Relaxed crystal structures

P4S10 (R3), relaxed in r2SCAN+rVV10:
{"group": "R3", "cell": {"a": 12.966, "c": 8.592}, "sites": [["P", "3a", 0, 0, 0.25], ["P", "9b", 0.1737, 0.1162, 0.9239], ["S", "3a", 0, 0, 0.4729], ["S", "9b", 0.3309, 0.2184, 0.846], ["S", "9b", 0.1732, 0.1181, 0.1696], ["S", "9b", 0.827, 0.884, 0.8427]]}

P4S10 (R3), relaxed in r2SCAN+D4:
{"group": "R3", "cell": {"a": 13.019, "c": 8.628}, "sites": [["P", "3a", 0, 0, 0.2475], ["P", "9b", 0.1731, 0.1152, 0.9227], ["S", "3a", 0, 0, 0.4693], ["S", "9b", 0.3296, 0.2168, 0.8454], ["S", "9b", 0.1726, 0.1169, 0.1673], ["S", "9b", 0.8277, 0.885, 0.8419]]}

P4S10 (C2), relaxed in r2SCAN+rVV10:
{"group": "C2", "cell": {"a": 9.959, "b": 5.277, "c": 7.306, "beta": 122.48}, "sites": [["P", "4c", 0.798, 0, 0.89], ["S", "2a", 0, 0.2401, 0], ["S", "4c", 0.628, 0.2875, 0.8247], ["S", "4c", 0.7133, 0.8176, 0.6246]]}

PS3 (C2), relaxed in r2SCAN+rVV10:
{"group": "C2", "cell": {"a": 11.193, "b": 5.047, "c": 6.994, "beta": 102.46}, "sites": [["P", "4c", 0.1698, 0, 0.8607], ["S", "4c", 0.0099, 0.2328, 0.8574], ["S", "4c", 0.3173, 0.2729, 0.8805], ["S", "4c", 0.1661, 0.8283, 0.6152]]}

P4S10 (Fdd2), relaxed in r2SCAN+rVV10:
{"group": "Fdd2", "cell": {"a": 20.196, "b": 8.524, "c": 8.282}, "sites": [["P", "16b", 0.0827, 0.018, 0], ["S", "8a", 0, 0, 0.1587], ["S", "16b", 0.1571, 0.0257, 0.1842], ["S", "16b", 0.079, 0.1715, 0.8347]]}

P4S10 (C2), relaxed in rVV10:
{"group": "C2", "cell": {"a": 10.136, "b": 5.288, "c": 7.329, "beta": 124}, "sites": [["P", "4c", 0.7971, 0, 0.8871], ["S", "2a", 0, 0.2461, 0], ["S", "4c", 0.6231, 0.2858, 0.8179], ["S", "4c", 0.7113, 0.8135, 0.6168]]}

P4S10 (P31m), relaxed in r2SCAN+rVV10:
{"group": "P31m", "cell": {"a": 5.889, "c": 6.121}, "sites": [["P", "2b", "1/3", "2/3", 0.161], ["S", "2b", "1/3", "2/3", 0.4698], ["S", "3c", 0.3727, 0, -0.0132]]}

P4S10 (P63mc), relaxed in r2SCAN+rVV10:
{"group": "P6_3mc", "cell": {"a": 10.282, "c": 8.493}, "sites": [["P", "2b", "1/3", "2/3", 0], ["P", "6c", 0.2216, 0.7784, 0.3288], ["S", "2b", "1/3", "2/3", 0.7746], ["S", "6c", 0.1202, 0.8798, 0.4022], ["S", "6c", 0.2219, 0.7781, 0.0811], ["S", "6c", 0.4449, 0.5551, 0.4108]]}

P4S10 (R3c), relaxed in r2SCAN+rVV10:
{"group": "R3c", "cell": {"a": 12.389, "c": 17.211}, "sites": [["P", "6a", 0, 0, 0], ["P", "18b", 0.0022, 0.1608, 0.3369], ["S", "6a", 0, 0, 0.1111], ["S", "18b", 0.0075, 0.3089, 0.2994], ["S", "18b", 0.1607, 0.0019, 0.7956], ["S", "18b", 0.1631, 0.0059, 0.4591]]}

P4S10 (Cc), relaxed in r2SCAN+D4:
{"group": "Cc", "cell": {"a": 9.479, "b": 12.951, "c": 16.084, "beta": 121.88}, "sites": [["P", "4a", 0.2443, 0.0015, 0.1186], ["P", "4a", -0.0243, 0.1134, -0.1042], ["P", "4a", -0.0519, -0.1469, -0.0703], ["P", "4a", -0.1671, 0.0305, 0.0419], ["S", "4a", 0.4668, 0.0034, 0.2297], ["S", "4a", -0.0537, 0.2155, -0.1979], ["S", "4a", -0.1029, -0.2772, -0.1358], ["S", "4a", -0.3229, 0.0558, 0.0807], ["S", "4a", 0.2217, 0.1139, 0.0179], ["S", "4a", -0.2193, -0.1152, -0.0252], ["S", "4a", 0.1921, -0.1459, 0.0538], ["S", "4a", -0.1908, 0.1441, -0.0586], ["S", "4a", 0.0781, 0.0338, 0.1644], ["S", "4a", -0.0755, -0.0331, -0.1696]]}

P4S10 (Cc), relaxed in r2SCAN+rVV10:
{"group": "Cc", "cell": {"a": 9.439, "b": 12.89, "c": 16.018, "beta": 121.91}, "sites": [["P", "4a", 0.2443, 0.0013, 0.1186], ["P", "4a", -0.0252, 0.1135, -0.1052], ["P", "4a", -0.0533, -0.1479, -0.0709], ["P", "4a", -0.1689, 0.0308, 0.0414], ["S", "4a", 0.468, 0.0033, 0.2303], ["S", "4a", -0.0551, 0.2159, -0.1998], ["S", "4a", -0.1049, -0.2788, -0.137], ["S", "4a", -0.3257, 0.0562, 0.0802], ["S", "4a", 0.2222, 0.1141, 0.0174], ["S", "4a", -0.2216, -0.1157, -0.0258], ["S", "4a", 0.1918, -0.147, 0.054], ["S", "4a", -0.1924, 0.1448, -0.0595], ["S", "4a", 0.0776, 0.0342, 0.1647], ["S", "4a", -0.0768, -0.0338, -0.1707]]}

P4S10 (Cc), relaxed in r2SCAN+D4:
{"group": "Cc", "cell": {"a": 13.568, "b": 9.403, "c": 12.898, "beta": 90.85}, "sites": [["P", "4a", 0.0046, 0.2703, 0.1203], ["P", "4a", -0.111, 0.2278, -0.1161], ["P", "4a", 0.1385, 0.1702, -0.0916], ["P", "4a", -0.0244, -0.0652, 0.0166], ["S", "4a", 0.0076, 0.3761, 0.2469], ["S", "4a", -0.2124, 0.2916, -0.2092], ["S", "4a", 0.2608, 0.1855, -0.1624], ["S", "4a", -0.0466, -0.2616, 0.0461], ["S", "4a", -0.1087, 0.3483, 0.0221], ["S", "4a", 0.1114, -0.0453, -0.0578], ["S", "4a", 0.142, 0.2884, 0.0475], ["S", "4a", -0.1375, 0.0128, -0.0816], ["S", "4a", -0.0223, 0.0553, 0.1546], ["S", "4a", 0.026, 0.2496, -0.1882]]}

P4S10 (P-1), relaxed in r2SCAN+rVV10:
{"group": "P-1", "cell": {"a": 9.061, "b": 9.178, "c": 9.207, "alpha": 92.58, "beta": 101.37, "gamma": 109.85}, "sites": [["P", "2i", 0.0934, 0.3396, 0.2853], ["P", "2i", 0.1819, 0.8464, 0.0403], ["P", "2i", 0.2562, 0.5835, 0.8135], ["P", "2i", 0.2692, 0.9386, 0.7013], ["S", "2i", 0.0092, 0.4866, 0.7122], ["S", "2i", 0.0223, 0.8403, 0.5968], ["S", "2i", 0.0643, 0.2507, 0.0626], ["S", "2i", 0.2078, 0.9287, 0.2425], ["S", "2i", 0.2868, 0.6739, 0.0366], ["S", "2i", 0.2954, 0.0279, 0.9232], ["S", "2i", 0.3188, 0.4299, 0.3748], ["S", "2i", 0.3444, 0.4219, 0.8074], ["S", "2i", 0.3736, 0.1069, 0.5987], ["S", "2i", 0.3731, 0.7652, 0.6976]]}
